Relaxed structures: amorphous B39C27N25Si9 at 2.961 g/cm³

A learned potential made each cell by melting and quenching, and DFT then relaxed it at 0 K.

A cell of the glass, at a fixed density (B39C27N25Si9), relaxed in r2SCAN+rVV10:
100
Lattice="9.1115 0 0 0 9.1115 0 0 0 9.1115" pbc="T T T"
B 4.053 5.042 0.095
N 8.261 5.257 0.171
N 5.44 4.498 0.338
B 2.797 6.989 0.303
N 8.613 7.903 0.423
C 2.4 1.85 0.494
B 1.75 3.278 0.545
B 7.105 1.988 0.602
C 1.846 5.778 0.7
B 4.7 9.081 0.753
N 8.497 1.347 0.923
C 2.824 4.59 0.89
B 2.168 0.337 0.963
B 9.032 0.013 1.123
B 8.382 4.115 1.057
N 6.088 8.739 1.209
B 8.704 6.626 1.354
C 6.079 1.137 1.53
B 4.761 2.081 1.497
N 0.556 3.592 1.529
C 7.26 3.297 1.647
B 5.821 3.809 1.597
C 3.542 8.945 1.736
B 8.928 2.386 1.923
C 0.981 6.161 1.898
C 3.098 7.418 1.887
C 1.07 8.943 2.062
B 3.247 4.023 2.269
N 7.641 6.514 2.361
C 4.623 3.28 2.506
C 1.602 7.504 2.453
Si 6.385 7.581 2.544
B 0.852 4.696 2.779
Si 7.22 1.569 2.887
N 5.222 6.477 3.175
N 8.951 1.847 3.345
B 7.481 5.443 3.347
B 3.701 6.701 3.268
B 0.934 0.726 3.372
Si 3.604 0.386 3.479
C 2.268 4.138 3.465
N 7.324 8.967 3.63
C 5.996 5.343 3.821
B 5.378 3.727 3.876
C 8.713 4.678 3.897
N 2.33 1.409 4.042
B 1.699 7.598 4.062
N 6.632 2.618 4.216
C 2.813 5.461 4.179
N 3.253 7.935 4.24
N 5.072 0.642 4.326
B 2.038 2.85 4.359
N 0.673 8.823 4.525
B 6.122 8.769 4.479
B 8.387 8.387 4.562
Si 8.532 2.977 4.725
B 0.221 5.695 4.92
C 1.635 6.214 4.862
B 5.782 1.719 4.959
N 4.539 3.867 5.313
N 1.146 2.644 5.546
B 3.523 4.96 5.467
C 6.342 7.728 5.541
Si 5.693 5.393 5.643
C 7.708 7.419 5.571
B 3.761 8.038 5.608
Si 1.533 0.735 5.796
C 5.098 7.2 6.126
C 8.586 6.409 6.221
N 5.68 1.932 6.364
B 4.608 2.924 6.448
B 1.854 6.319 6.375
N 2.981 8.954 6.404
B 8.277 4.912 6.456
N 8.177 2.338 6.573
B 0.343 3.35 6.765
C 6.819 4.493 6.813
C 3.018 5.473 6.917
B 6.841 2.891 7.034
N 0.527 0.365 7.208
B 8.351 0.939 7.164
C 0.637 6.798 7.199
N 7.155 0.286 7.65
B 2.681 4.04 7.616
B 5.016 6.888 7.639
B 5.856 1.056 7.677
C 3.889 3.078 7.743
B 3.248 8.947 7.844
B 0.898 8.193 7.921
C 1.258 3.658 8.044
C 3.818 6.143 8.152
C 4.54 0.449 8.413
N 6.368 2.381 8.422
Si 0.728 5.403 8.432
N 6.225 6.889 8.448
Si 6.729 5.299 8.485
B 5.11 3.105 8.769
Si 7.106 8.237 8.846
N 2.186 8.373 8.761
B 3.763 1.879 8.866

A cell of the glass, at a fixed density (B39C27N25Si9), relaxed in r2SCAN+rVV10:
100
Lattice="9.1115 0 0 0 9.1115 0 0 0 9.1115" pbc="T T T"
B 8.903 5.223 0.122
B 6.678 3.299 0.203
C 5.206 4.22 0.157
B 6.279 5.381 0.181
N 8.699 6.985 0.366
N 1.39 4.97 0.626
B 0.914 7.498 0.713
C 7.638 4.611 0.827
B 4.848 7.685 0.904
B 5.297 1.022 1.122
B 7.266 0.654 1.215
N 3.136 3.142 1.172
B 4.113 4.233 1.201
N 5.903 6.569 1.183
C 0.364 2.208 1.397
B 2.4 5.837 1.365
C 6.664 2.073 1.499
Si 1.281 0.629 1.626
Si 7.583 6.896 1.689
N 1.881 7.093 1.709
B 3.72 2.031 1.782
Si 1.549 3.556 1.752
N 2.874 0.942 2.073
C 4.91 8.781 2.056
B 7.646 3.952 2.21
C 3.721 5.381 2.192
B 5.381 2.451 2.256
B 8.174 2.286 2.38
B 5.026 6.197 2.38
N 7.254 8.601 2.388
B 3.585 9.033 2.779
N 8.669 6.275 2.857
C 5.91 8.438 3.143
C 0.626 8.866 3.068
Si 1.033 7.128 3.218
N 1.796 4.054 3.444
N 7.022 4.585 3.42
B 8.232 9.075 3.493
B 3.025 5.003 3.631
C 5.53 7.003 3.579
C 8.308 1.599 3.821
Si 5.71 3.622 3.922
B 7.937 5.621 3.88
B 0.608 1.056 3.95
N 3.204 8.834 4.179
N 2.275 6.387 4.351
C 5.949 0.048 4.551
B 2.943 1.097 4.71
N 1.627 1.639 4.727
N 4.33 4.44 4.679
C 5.4 6.843 4.916
B 2.71 7.778 4.918
B 5.402 1.48 4.956
N 4.052 1.913 5.009
Si 1.24 3.331 4.975
B 7.841 2.164 5.235
N 8.329 6.153 5.154
B 8.508 7.627 5.247
B 7.403 8.917 5.24
N 6.338 2.604 5.292
C 5.647 8.133 5.557
B 3.818 3.291 5.688
N 8.698 3.439 5.72
B 4.983 5.509 5.685
B 2.071 6.27 5.853
C 0.598 8.212 5.997
C 7.939 0.864 6.313
C 2.412 3.776 6.282
Si 8.103 5.025 6.357
C 1.937 7.685 6.357
C 0.211 0.311 6.639
N 6.339 4.927 6.573
B 6.123 3.305 6.747
C 2.557 5.243 6.803
N 4.63 3.156 6.993
C 4.07 5.621 7.016
C 5.414 8.315 6.957
B 1.344 1.198 7.078
N 2.751 0.853 7.308
B 8.699 3.224 7.394
B 6.703 7.435 7.584
C 7.163 1.215 7.661
B 4.77 6.885 7.692
B 5.726 0.523 7.796
C 0.865 2.406 7.837
C 7.157 2.758 7.828
C 2.087 3.276 7.769
N 0.007 4.827 7.776
C 6.353 5.958 7.782
B 4.561 4.37 7.853
Si 2.771 8.378 7.944
Si 3.616 2.144 8.057
B 1.638 4.723 8.072
B 0.095 8.969 8.16
B 7.978 7.933 8.472
N 4.831 1.139 8.843
C 8.003 0.65 8.908
N 4.007 7.516 8.884
B 0.11 1.853 9.051
N 1.318 8.654 9.071

A cell of the glass, at a fixed density (B39C27N25Si9), relaxed in r2SCAN+rVV10:
100
Lattice="9.1115 0 0 0 9.1115 0 0 0 9.1115" pbc="T T T"
N 1.195 1.026 0.114
N 0.898 5.351 0.14
B 2.405 5.478 0.192
Si 0.315 8.659 0.243
C 5.512 5.255 0.343
B 5.931 1.423 0.441
N 5.57 9.077 0.504
C 6.95 5.804 0.602
B 6.92 8.353 0.721
B 7.26 4.239 0.777
Si 2.669 0.739 0.874
N 3.544 2.309 1.02
N 3.084 5.007 1.339
N 0.772 3.49 1.405
B 0.515 4.995 1.508
C 7.141 6.991 1.602
Si 2.452 3.527 1.746
B 4.569 5.215 1.684
C 6.203 1.954 1.816
N 0.467 8.051 1.832
B 5.422 8.79 1.943
C 7.102 3.213 2.008
B 8.65 6.987 2.025
B 4.714 2.481 2.126
C 4.354 7.849 2.369
Si 8.747 2.741 2.511
N 0.032 5.714 2.554
N 2.265 0.368 2.717
C 6.233 0.716 2.747
N 8.927 1.144 2.714
N 4.948 3.978 2.672
C 4.823 6.543 2.797
B 0.715 0.001 2.893
B 2.962 8.142 2.928
B 6.41 4.158 2.959
B 6.478 6.707 3.143
N 4.196 1.815 3.426
N 2.413 3.417 3.402
C 3.749 6.236 3.743
Si 7.71 0.48 3.833
B 2.857 1.306 3.804
N 6.983 5.264 3.827
C 2.601 6.978 3.826
B 5.168 0.831 3.907
B 8.695 5.273 3.898
N 9.04 3.657 4.036
Si 4.051 3.53 4.122
N 7.075 7.745 4.193
B 1.375 3.679 4.309
N 0.151 8.773 4.481
N 3.864 5.23 4.692
C 7.162 1.923 4.903
B 7.989 3.165 5.094
C 1.824 6.644 5.128
B 8.406 7.551 5.073
N 2.429 1.444 5.157
C 0.202 6.2 5.173
C 5.107 0.172 5.293
B 6.54 5.002 5.287
B 2.585 5.311 5.43
B 6.198 8.087 5.43
Si 1.263 0.284 5.684
B 5.755 1.721 5.706
N 4.669 2.939 5.671
C 2.028 3.917 5.67
B 4.001 8.213 5.717
B 4.874 5.559 5.805
B 3.056 2.639 6.039
C 2.404 7.962 5.962
C 5.043 7.058 6.134
C 7.584 4.304 6.161
B 0.002 5.114 6.374
N 7.475 8.119 6.426
B 5.132 4.096 6.576
C 1.019 3.988 6.653
N 0.242 0.988 6.92
C 6.398 1.823 7.199
Si 7.726 0.527 7.305
B 6.969 3.32 7.47
B 6.929 7.268 7.546
C 2.923 3.032 7.596
B 3.72 4.488 7.561
B 7.96 4.939 7.615
C 5.372 7.391 7.666
Si 2.43 7.525 7.726
C 1.387 3.19 7.806
B 0.914 1.713 7.974
C 3.234 5.926 8.126
N 0.807 7.533 8.193
B 5.354 3.96 8.333
B 0.094 6.259 8.332
C 5.444 2.154 8.36
C 7.616 6.225 8.404
B 4.722 6.195 8.479
B 4.007 2.585 8.612
C 8.018 3.715 8.632
B 4.702 8.451 8.598
N 3.315 8.688 8.815
B 0.449 3.756 8.96
N 7.829 9.061 9

A cell of the glass, at a fixed density (B39C27N25Si9), relaxed in r2SCAN+rVV10:
100
Lattice="9.1115 0 0 0 9.1115 0 0 0 9.1115" pbc="T T T"
B 2.665 3.387 0.097
C 1.177 3.873 0.147
Si 6.396 3.803 0.18
N 7.868 7.36 0.224
B 6.54 8.148 0.171
C 3.736 1.401 0.349
B 0.324 7.56 0.407
B 2.879 0.001 0.501
N 2.837 6.15 0.469
Si 5.559 1.046 0.587
N 7.331 5.142 0.551
Si 4.538 5.967 0.65
B 0.5 2.673 0.779
C 1.022 8.98 0.818
C 3.376 2.615 1.3
Si 1.657 5.229 1.274
B 7.927 6.294 1.286
N 5.959 2.62 1.483
N 0.396 6.314 1.638
N 3.523 8.374 1.645
C 6.105 8.775 1.607
B 4.878 7.991 1.928
N 0.784 2.108 2.134
B 4.618 3.091 2.057
B 0.702 0.56 2.16
N 5.109 6.587 2.414
B 7.331 8.557 2.478
N 7.671 7.077 2.585
B 6.382 1.891 2.8
N 2.222 4.471 2.839
Si 2.388 2.458 2.864
B 0.019 7.008 2.901
B 8.894 2.784 3.041
B 3.217 8.657 2.981
B 3.584 4.884 3.243
B 6.459 6.512 3.331
C 8.126 0.408 3.383
C 7.782 1.901 3.386
C 4.03 6.281 3.412
N 2.9 0.879 3.522
C 4.542 3.735 3.458
C 0.486 0.088 3.661
N 6.777 5.068 3.656
C 5.646 1.107 3.893
C 0.039 4.04 3.882
C 3.341 7.477 3.934
N 0.717 7.755 3.871
B 1.343 4.853 3.976
B 5.869 4.15 4.126
B 8.077 5 4.234
B 6.746 9.054 4.437
B 4.203 1.076 4.463
B 1.718 0.759 4.564
C 6.357 7.426 4.662
B 1.932 7.457 4.7
B 6.748 1.99 4.769
N 1.655 2.33 4.773
B 0.473 3.138 5.107
Si 4.224 2.936 5.246
Si 4.649 7.092 5.164
C 1.676 5.757 5.26
N 8.404 5.921 5.259
N 6.116 3.357 5.39
B 3.831 0.041 5.647
N 2.298 8.817 5.646
C 7.426 0.977 5.742
B 7.23 6.683 5.785
C 0.415 5.775 5.969
B 2.931 5.34 6.202
B 8.748 1.178 6.434
B 2.02 2.691 6.387
C 3.126 3.869 6.587
B 6.589 3.971 6.638
N 4.821 8.663 6.599
C 0.34 2.987 6.668
C 4.013 6.295 6.696
N 6.528 5.439 6.83
N 7.676 7.595 6.899
Si 6.523 9.029 6.87
B 2.087 0.113 7.145
C 2.643 1.561 7.236
C 0.444 0.26 7.317
B 9.091 7.968 7.279
C 0.268 5.615 7.448
B 5.189 5.698 7.559
B 4.226 7.705 7.61
B 8.338 2.603 7.787
N 7.04 3.177 7.777
B 0.641 4.181 7.817
C 3.693 3.599 8.038
C 0.854 6.894 8.033
C 3.515 2.071 8.14
Si 7.642 6.082 8.097
N 2.921 8.312 8.232
N 6.497 0.333 8.487
B 2.274 7.033 8.55
C 4.836 4.464 8.627
N 5.329 7.091 8.647
B 0.346 0.686 8.808
N 8.779 1.94 9.025

A cell of the glass, at a fixed density (B39C27N25Si9), relaxed in r2SCAN+rVV10:
100
Lattice="9.1115 0 0 0 9.1115 0 0 0 9.1115" pbc="T T T"
C 3.635 3.199 0.064
B 3.887 7.163 0.143
B 1.909 5.183 0.253
B 1.424 3.563 0.543
N 4.76 2.708 0.59
B 7.908 7.626 0.643
B 5.975 3.618 0.702
C 2.952 4.167 0.857
C 0.39 4.839 0.886
B 8.1 2.13 0.969
N 0.535 7.71 0.971
B 5.466 1.633 1.131
C 5.011 0.185 1.229
N 5.854 4.97 1.249
B 3.44 9.026 1.183
B 1.224 6.35 1.268
N 6.741 2.444 1.49
N 4.337 6.889 1.607
B 5.528 7.935 1.645
N 6.884 7.48 1.825
N 0.056 1.758 1.859
B 1.357 2.604 2.052
B 4.734 5.393 2.109
C 3.475 4.401 2.244
C 9.079 4.667 2.282
N 2.69 8.654 2.433
N 1.918 6.469 2.545
B 1.293 7.932 2.476
N 2.587 1.982 2.628
B 3.283 7.233 2.723
B 3.651 2.95 2.85
C 1.016 3.973 3
C 7.945 5.006 2.965
B 2.278 5.045 3.129
Si 6.842 6.401 3.112
Si 8.652 0.859 3.156
Si 6.524 2.541 3.27
B 2.861 0.698 3.355
N 7.041 0.91 3.566
N 5.257 5.765 3.636
C 0.363 8.478 3.586
C 4.782 2.408 3.798
C 7.384 4.108 4.006
B 4.367 0.91 4.122
B 3.971 6.459 4.142
B 1.029 0.387 4.602
B 5.9 4.705 4.641
N 2.826 5.438 4.619
N 7.307 7.279 4.64
N 0.158 1.69 4.734
Si 0.871 3.312 4.651
B 8.813 7.645 4.673
N 4.992 8.936 4.832
Si 6.678 8.944 4.835
C 5.101 3.361 4.986
C 2.407 0.379 5.118
N 2.386 2.934 5.241
B 8.015 4.161 5.459
B 4.302 7.821 5.501
Si 3.544 4.109 5.572
B 1.632 5.765 5.583
B 8.143 1.712 5.719
B 2.723 1.705 5.762
C 0.372 4.621 5.933
C 2.854 8.275 5.914
B 7.106 6.539 6.045
N 7.628 0.437 6.115
C 6.037 5.418 6.144
B 0.302 7.263 6.133
C 5.849 2.802 6.221
C 7.447 2.957 6.291
C 1.805 7.332 6.405
B 5.081 6.643 6.513
N 3.506 1.708 6.987
B 5.074 1.653 6.956
B 5.548 4.103 7.149
C 2.25 6.19 7.134
C 8.11 7.031 7.102
C 0.606 4.301 7.447
C 3.949 4.254 7.355
Si 3.585 0.011 7.531
Si 8.182 8.812 7.536
B 3.647 5.719 7.555
N 5.267 0.463 7.726
B 2.988 2.947 7.809
B 7.596 3.157 7.841
C 1.394 3.062 8.03
N 1.36 5.466 8.003
N 0.624 0.331 8.112
C 4.825 6.629 8.139
B 0.511 1.805 8.244
N 6.485 3.937 8.395
C 7.924 6.435 8.525
B 8.947 5.29 8.596
N 8.293 2.262 8.688
Si 6.302 5.661 8.833
B 5.945 0.03 8.915
C 2.84 8.431 9.018
B 1.285 8.512 9.043
N 7.3 8.816 8.998

A cell of the glass, at a fixed density (B39C27N25Si9), relaxed in r2SCAN+rVV10:
100
Lattice="9.1115 0 0 0 9.1115 0 0 0 9.1115" pbc="T T T"
C 3.301 4.144 0.012
N 0.033 0.689 0.125
B 0.825 1.886 0.055
C 6.503 1.387 0.198
B 2.371 7.35 0.234
C 7.426 3.673 0.252
B 6.587 8.89 0.285
N 5.097 8.401 0.37
N 4.085 1.78 0.61
B 3.729 0.284 0.715
C 8.335 6.127 0.693
C 7.341 2.329 0.826
B 2.944 2.824 0.809
C 8.357 4.628 0.851
N 1.725 2.117 1.104
N 5.743 5.569 1.249
B 5.368 1.82 1.45
Si 4.845 7.018 1.401
N 1.116 7.776 1.415
N 3.306 4.168 1.478
B 0.477 6.508 1.49
C 3.131 6.702 1.499
N 7.326 8.353 1.627
Si 9.022 8.992 1.641
C 0.141 4.249 1.802
B 2.503 5.349 1.801
B 7.555 6.799 1.91
N 3.122 0.065 2.186
B 8.066 2.146 2.205
Si 4.821 4.498 2.252
C 1.017 5.301 2.272
N 5.547 3.019 2.357
B 2.358 7.786 2.399
C 9.101 3.126 2.649
N 5.405 0.898 2.694
Si 1.957 1.395 2.69
B 6.39 8.855 2.763
N 5.26 7.766 2.933
B 4.293 9.073 3.192
C 0.425 0.446 3.326
N 7.591 6.43 3.301
B 5.407 2.155 3.478
N 2.544 2.688 3.659
B 8.133 1.181 3.76
B 7.932 2.847 3.76
N 4.062 4.718 3.778
C 0.986 5.048 3.806
B 1.182 3.434 3.955
C 2.047 7.513 3.969
C 7.068 0.09 4.129
B 3.744 3.283 4.168
Si 6.253 7.072 4.205
Si 8.276 5.195 4.315
B 0.869 8.455 4.391
N 7.207 3.837 4.476
N 3.887 0.038 4.62
B 1.673 6.139 4.587
C 4.941 2.513 4.922
B 3.21 7.935 4.927
Si 4.707 5.706 4.96
B 8.737 2.066 5.226
C 6.705 8.499 5.25
N 0.756 2.861 5.293
B 6.21 3.396 5.598
C 0.149 8.286 5.798
Si 4.21 1.115 5.89
N 8.208 5.719 5.958
C 3.684 6.898 5.988
B 2.501 5.835 6.098
N 5.392 4.691 6.197
B 0.052 6.748 6.24
B 7.92 8.987 6.223
C 7.864 1.472 6.321
C 6.807 2.263 6.686
Si 1.732 2.855 6.701
C 2.776 4.397 6.722
B 6.149 8.272 6.801
N 2.729 1.4 6.851
B 4.291 4.21 7.072
B 7.938 4.913 7.147
B 5.686 5.849 7.144
C 4.803 7.057 7.081
N 5.191 0.292 7.16
C 0.934 8.49 7.168
C 0.987 6.986 7.425
B 2.218 0.189 7.522
B 5.856 1.574 7.751
N 0.623 2.82 8.048
N 6.826 5.602 7.983
C 7.374 8.182 8.046
B 8.52 3.611 8.071
B 4.48 8.306 8.075
B 8.796 8.986 8.103
B 2.405 4.936 8.178
C 1.805 6.343 8.295
B 4.795 2.422 8.539
C 4.697 3.954 8.529
B 7.613 6.728 8.569
N 2.975 8.662 8.657
B 6.12 4.642 9.075
